Relaxed structures: amorphous As19S81

A learned potential made each cell by melting and quenching, and set its density. DFT then relaxed only the atoms.

A cell of the glass (As16S66), relaxed in r2SCAN-D3:
82
Lattice="13.094 0 0 0 13.094 0 0 0 13.094" pbc="T T T"
S 11.542 7.333 0.006
S 5.53 3.507 0.069
As 10.824 4.124 0.116
S 1.219 11.507 0.208
S 6.854 11.418 0.392
S 10.357 12.143 0.377
S 2.278 4.769 0.894
S 7.617 1.265 1.345
S 8.947 4.443 1.255
As 9.908 0.924 1.517
As 9.454 10.528 1.694
S 0.628 5.492 1.921
S 12.349 4.052 1.998
S 11.121 7.68 2.012
S 3.858 7.421 2.321
S 11.541 9.643 2.338
S 6.913 7.068 2.704
S 5.482 8.533 2.884
S 2.654 1.466 3.025
S 3.452 11.313 2.957
S 4.19 0.075 3.364
S 6.524 3.78 3.478
S 8.986 11.943 3.45
S 6.995 11.362 3.739
S 3.842 5.935 3.764
S 12.172 12.618 4.02
As 6.079 5.767 4.411
S 2.077 10.625 4.357
S 11.564 1.565 4.652
S 2.716 2.641 4.696
As 8.195 2.903 4.797
S 9.742 6.828 4.938
S 9.308 8.827 5.016
S 1.025 6.757 5.393
S 6.831 10.998 5.749
S 12.119 11.572 5.717
S 7.073 1.178 5.757
As 7.189 8.752 5.886
S 2.934 10.316 6.195
As 1.712 1.32 6.257
S 12.519 7.751 6.256
S 3.883 8.498 6.32
S 11.204 1.36 6.604
S 10.942 6.494 6.604
As 10.11 12.381 6.571
S 8.016 4.085 6.744
S 3.877 5.32 6.869
As 2.36 7.005 7.202
S 0.827 3.086 7.428
S 3.596 1.053 7.527
As 6.929 2.337 7.717
S 7.59 8.815 8.124
S 7.181 6.827 8.403
S 11.475 9.939 8.451
S 10.587 11.774 8.724
S 4.41 4.754 8.779
S 0.398 10.178 8.855
S 8.749 1.584 8.953
S 3.921 11.176 9.043
S 2.799 12.876 8.972
S 0.24 2.018 9.081
As 5.194 6.768 9.525
S 7.356 11.799 9.759
S 10.549 6.416 10.426
S 7.942 0.551 10.52
As 1.988 2.576 10.461
S 0.616 9.383 10.727
As 5.328 11.702 10.806
S 10.264 4.507 10.896
S 0.816 4.458 11.038
S 6.576 5.975 11.183
S 5.363 9.485 11.199
S 9.016 9.402 11.565
S 12.913 10.838 11.967
S 2.152 5.583 12.112
As 9.399 7.352 12.219
S 1.342 1.606 12.425
S 2.466 12.954 12.555
S 10.724 1.947 12.678
As 6.938 9.384 12.843
As 7.745 2.928 12.974
S 5.658 5.546 12.955

A cell of the glass (As14S63), relaxed in r2SCAN-D3:
77
Lattice="12.8263 0 0 0 12.8263 0 0 0 12.8263" pbc="T T T"
S 9.011 4.456 0.236
As 7.256 5.916 0.206
S 3.24 3.075 0.325
S 12.37 9.048 0.643
S 11.497 12.496 0.612
S 12.623 2.93 0.836
S 6.588 1.549 0.877
S 3.082 7.75 1.133
S 10.212 5.589 1.438
S 1.516 12.002 1.493
S 3.585 11.965 1.599
S 5.758 5.016 1.655
S 9.271 10.236 1.696
As 1.693 2.31 1.869
S 4.853 8.473 1.851
S 8.094 1.94 2.206
S 11.745 8.243 2.413
S 4.268 2.088 3.065
As 5.476 6.67 3.149
As 10.964 10.198 3.23
S 1.745 4.119 3.282
S 10.479 4.663 3.29
S 7.557 7.519 3.418
S 1.656 9.242 4.032
S 7.616 1.361 4.116
S 8.659 4.572 4.241
S 3.405 3.369 4.279
S 12.286 0.679 4.472
S 8.268 12.276 4.497
S 6.589 11.091 4.681
S 1.48 0.63 4.773
S 2.97 10.577 4.88
S 8.128 6.375 5.04
S 9.842 9.231 4.971
S 2.732 6.423 5.325
S 1.204 7.804 5.427
S 11.665 2.186 5.767
S 1.883 11.882 6.036
S 11.315 9.444 6.348
S 5.917 8.625 6.944
As 6.836 10.711 6.93
S 4.947 4.73 7.055
S 0.672 4.558 7.247
S 10.907 11.378 7.172
As 3.578 6.486 7.425
S 12.096 1.527 7.649
S 2.953 1.855 7.721
As 3.997 9.5 7.858
S 6.307 1.984 8.026
S 4.988 11.542 7.959
As 0.999 2.732 8.528
S 1.726 5.745 8.546
As 4.453 3.235 8.726
S 8.393 6.135 8.691
S 11.65 7.447 9.044
As 9.449 8.13 9.017
S 11.14 11.21 9.127
S 0.463 11.352 9.355
S 7.579 1.866 9.568
As 6.413 6.635 9.65
S 4.154 9.376 10.132
S 6.852 0.124 10.662
S 2.709 7.97 10.691
S 11.815 4.591 10.829
S 7.078 8.504 10.85
S 11.855 6.696 10.916
S 6.344 4.955 11.212
S 9.055 8.088 11.245
S 0.678 10.645 11.231
S 3.354 0.054 11.299
S 2.199 3.111 11.394
S 3.52 6.806 12.152
As 0.693 4.546 12.307
As 0.695 12.703 12.277
S 7.686 0.147 12.444
S 4.186 11.552 12.495
As 10.634 10.51 12.773

A cell of the glass (As16S66), relaxed in r2SCAN-D3:
82
Lattice="13.094 0 0 0 13.094 0 0 0 13.094" pbc="T T T"
S 10.885 9.825 0.29
S 4.566 0.513 0.418
S 7.415 5.356 0.848
S 2.036 10.32 0.928
S 8.878 2.128 1.071
As 9.135 10.79 1.417
S 1.152 5.236 1.529
As 3.415 4.99 1.698
S 12.174 9.131 1.715
S 3.212 8.896 1.813
S 0.428 10.587 2.191
S 4.838 0.138 2.447
S 10.43 6.341 2.419
S 7.422 8.194 2.399
S 0.782 3.547 2.611
S 5.792 11.436 2.563
S 10.297 12.317 2.598
S 2.984 3.119 2.738
As 8.504 0.611 2.75
S 5.529 3.501 2.848
As 8.101 6.014 2.888
S 8.794 9.493 3.238
S 11.147 4.7 3.254
As 4.337 9.914 3.543
S 4.194 6.314 3.756
S 2.829 11.463 4.104
S 5.609 4.96 4.234
S 9.576 1.866 4.32
S 8.572 3.602 4.369
S 11.812 5.398 5.171
S 12.261 9.014 5.262
S 6.38 0.615 5.614
S 1.123 8.447 5.634
S 9.136 7.409 5.823
S 7.113 7.619 5.759
S 1.327 3.599 5.965
S 12.332 3.645 6.031
As 2.195 10.438 6.039
S 0.307 11.756 6.122
S 7.413 12.023 6.068
S 5.782 10.719 6.316
S 3.36 0.961 6.771
S 12.045 10.363 6.775
As 9.298 5.463 7.144
As 6.73 9.012 7.501
As 5.43 0.969 7.666
S 4.516 8.343 7.725
S 1.941 3.873 7.89
S 4.519 6.319 7.901
S 5.89 3.181 7.973
S 9.29 1.055 8.239
S 11.3 0.863 8.327
As 1.885 1.604 8.381
S 11.123 6.002 8.409
S 7.91 6.265 8.756
S 8.949 2.908 9.239
S 2.651 11.302 9.151
S 6.987 2.819 9.7
As 2.34 9.131 9.776
S 11.874 12.705 9.85
S 4.983 5.908 9.891
As 9.733 7.073 9.85
S 3.281 1.554 10.157
S 5.93 12.004 10.326
S 0.475 6.408 10.433
S 0.283 9.729 10.62
S 0.008 2.793 10.829
S 3.406 5.082 10.9
As 3.778 11.586 11.098
S 8.111 9.711 11.153
S 12.562 7.897 11.289
S 3.923 9.344 11.396
S 9.79 5.549 11.53
S 7.184 7.89 11.508
As 12.011 1.002 11.703
S 2.213 6.505 11.718
As 1.874 2.109 11.938
S 7.009 11.261 11.909
S 0.855 0.188 12.572
S 7.676 1.447 12.668
S 5.746 2.122 12.997
As 8.727 6.958 12.963

A cell of the glass (As16S67), relaxed in r2SCAN-D3:
83
Lattice="13.1477 0 0 0 13.1477 0 0 0 13.1477" pbc="T T T"
As 10.875 2.998 0.151
S 6.222 11.483 0.23
S 0.768 0.888 0.42
S 2.934 8.202 0.725
S 1.216 2.798 0.846
As 2.739 12.86 0.815
As 8.548 5.087 0.855
S 10.804 5.082 1.111
S 12.875 8.705 1.143
S 5.376 1.421 1.287
S 6.93 12.966 1.361
S 11.043 11.421 1.633
As 1.669 9.305 2.218
S 11.354 9.505 2.258
S 5.941 5.253 2.746
S 7.746 4.274 2.855
As 0.733 6.042 2.92
S 1.221 2.826 2.982
S 6.547 8.6 3.065
S 10.015 0.787 3.18
As 12.019 12.82 3.22
S 2.359 4.459 3.33
S 4.931 9.803 3.311
S 10.585 2.709 3.722
S 1.872 7.737 3.838
S 6.088 6.822 4.059
S 8.314 11.185 4.398
S 6.002 0.905 4.469
S 4.139 1.814 4.688
S 12.739 5.369 4.775
S 2.422 12.276 4.765
S 11.158 6.639 4.88
S 11.81 11.574 5.065
As 5.184 10.681 5.497
S 7.316 1.971 5.619
S 10.564 2.893 5.723
As 8.51 9.382 5.74
S 11.96 8.348 5.793
As 9.761 12.269 5.832
S 3.047 0.794 6.033
S 1.783 10.827 5.954
S 12.53 2.153 6.102
S 5.682 4.53 6.521
S 6.368 9.072 6.491
S 4.196 5.91 6.608
S 7.581 5.364 6.736
S 3.472 9.76 6.693
S 7.703 0.981 7.374
S 9.464 10.651 7.388
S 12.88 7.704 7.483
S 12.584 1.854 8.067
S 11.604 0.035 8.481
As 5.303 12.306 8.463
S 3.853 6.372 8.596
S 6.188 1.255 8.746
S 10.136 4.969 8.651
S 2.112 3.53 8.98
As 7.893 5.068 8.955
As 11.425 8.122 9.175
S 2.034 0.186 9.439
S 7.535 7.304 9.397
S 1.176 10.053 9.468
S 9.985 0.675 9.577
As 4.115 4.38 9.632
S 6.544 10.962 9.818
S 12.381 10.014 10.087
S 3.733 12.396 10.097
S 1.875 2.019 10.353
S 2.252 8.706 10.549
S 12.457 6.647 10.56
As 10.655 5.32 10.849
S 11.881 3.484 11.339
S 7.657 7.376 11.439
S 10.298 0.123 11.526
As 7.163 12.384 11.463
S 3.386 5.289 11.588
S 9.256 11.513 11.739
S 5.811 7.411 12.332
As 3.366 9.798 12.27
S 5.125 5.465 12.634
S 1.755 11.336 12.61
S 8.661 3.196 12.738
S 4.267 1.035 12.823

A cell of the glass (As14S63), relaxed in r2SCAN-D3:
77
Lattice="12.8263 0 0 0 12.8263 0 0 0 12.8263" pbc="T T T"
As 8.436 2.694 0.531
S 3.628 5.888 0.603
S 0.68 11.39 0.866
S 4.203 10.879 1.164
S 6.765 6.812 1.343
S 11.791 7.696 1.532
S 5.356 5.325 1.585
S 8.865 0.789 1.722
S 12.664 2.971 1.693
S 1.901 3.096 1.788
S 11.704 11.331 1.78
As 10.669 5.733 2.038
S 2.245 8.575 2.005
S 5.543 12.152 1.989
S 2.373 6.521 2.097
S 9.04 9.444 2.467
S 7.994 3.596 2.592
As 4.338 9.18 2.659
S 12.042 4.302 3.14
S 2.411 0.195 3.288
S 7.899 1.651 3.373
As 10.963 8.587 3.415
S 11.714 12.507 3.49
S 2.364 2.244 3.584
As 4.531 12.572 4.004
S 10.125 6.563 4.058
S 7.865 9.659 4.132
S 7.56 11.649 4.518
S 4.033 10.45 4.555
As 0.2 11.145 4.791
S 7.539 5.842 5.813
S 1.433 8.169 5.753
S 1.734 4.951 6.087
As 9.062 12.388 6.132
S 4.491 7.081 6.245
S 1.033 12.696 6.207
S 0.317 6.569 6.251
S 5.024 3.7 6.413
S 11.589 10.444 6.465
S 0.736 3.365 6.644
S 7.624 1.202 6.832
S 8.953 4.777 6.791
As 5.849 5.606 7.331
S 2.046 9.166 7.432
As 4.262 8.635 7.855
S 8.432 11.086 7.885
As 12.653 11.821 7.918
S 11.332 0.894 7.965
S 9.725 6.286 8.065
As 4.234 2.623 8.234
S 5.006 12.211 8.371
As 7.215 0.021 8.722
S 1.176 3.04 8.825
As 11.302 5.042 9.096
S 2.795 4.169 9.163
S 6.199 3.073 9.396
S 10.303 0.7 9.743
S 4.068 7.296 9.714
S 10.895 9.468 9.737
S 7.6 7.85 9.788
S 12.439 8.211 10.124
S 4.54 12.132 10.393
S 9.857 3.873 10.454
As 6.438 9.657 10.485
S 1.35 0.067 10.759
S 3.325 0.847 10.928
S 7 6.229 10.888
S 11.636 6.47 10.864
S 10.943 2.205 10.978
S 4.442 8.723 11.132
S 5.696 3.346 11.382
S 10.613 10.269 11.712
S 8.858 11.242 11.821
S 0.485 0.352 12.533
S 6.443 1.826 12.538
S 7.349 10.009 12.529
S 8.025 6.134 12.666

A cell of the glass (As16S66), relaxed in r2SCAN-D3:
82
Lattice="13.094 0 0 0 13.094 0 0 0 13.094" pbc="T T T"
S 5.305 2.347 0.187
S 7.178 3.068 0.367
S 2.931 7.109 0.399
As 0.684 3.025 0.588
S 8.868 5.832 0.562
S 10.517 10.452 0.869
S 6.45 11.914 1.029
S 12.825 6.385 1.081
S 8.287 12.817 1.303
S 0.787 10.364 1.482
As 11.718 0.86 1.575
S 4.259 3.281 1.789
S 6.113 7.245 1.896
S 4.204 9.755 1.907
S 0.851 1.232 1.959
As 2.676 11.458 2.114
As 1.54 7.119 2.217
S 7.366 8.726 2.499
S 11.57 5.928 2.642
As 6.052 10.62 2.871
S 3.802 1.772 3.024
S 10.846 2.22 3.215
S 1.789 5.067 3.372
S 4.882 6.752 3.455
S 7.669 4.704 3.617
S 5.652 1.372 4.025
S 10.172 8.46 4.314
S 2.272 10.878 4.311
As 12.941 5.224 4.384
S 10.752 0.748 4.614
As 5.631 4.894 4.626
S 0.601 11.989 4.758
S 8.665 0.483 4.99
S 9.218 10.043 5.107
S 1.22 0.802 5.174
S 8.836 4.293 5.247
S 0.113 7.351 5.264
S 5.114 0.507 5.763
S 11.284 7.522 5.876
S 7.445 9.161 5.991
S 8.409 5.962 6.349
S 6.398 5.609 6.655
S 8.633 0.214 6.944
S 12.228 2.925 6.927
As 4.973 2.263 7.257
S 2.745 2.739 7.261
As 1.696 0.739 7.404
S 6.873 10.404 7.47
S 8.577 2.149 7.906
S 11.315 4.354 7.953
S 12.778 1.358 8.245
S 10.787 9.796 8.167
S 12.958 5.619 8.606
S 5.18 0.724 8.906
S 3.233 5.579 8.897
S 12.438 8.925 9.044
S 3.991 7.452 9.113
S 6.001 7.269 9.546
As 7.873 9.704 9.45
S 3.059 10.64 9.455
S 9.779 10.991 9.509
S 8.631 1.418 9.787
S 12.167 7.009 9.845
S 6.119 3.766 10.123
As 2.34 12.56 10.481
As 6.446 1.575 10.563
S 1.51 3.342 10.583
S 6.584 11.189 10.591
S 9.271 4.717 10.811
As 3.059 4.911 11.1
As 4.527 10.231 11.157
S 0.3 12.052 11.375
S 6.217 7.036 11.548
S 1.815 6.672 11.822
As 7.262 4.832 11.88
S 9.987 6.213 12.046
S 2 2.047 12.098
S 3.773 12.109 12.212
As 0.636 10.05 12.33
S 11.462 9.457 12.516
S 11.677 2.414 13.016
S 9.554 12.13 12.982
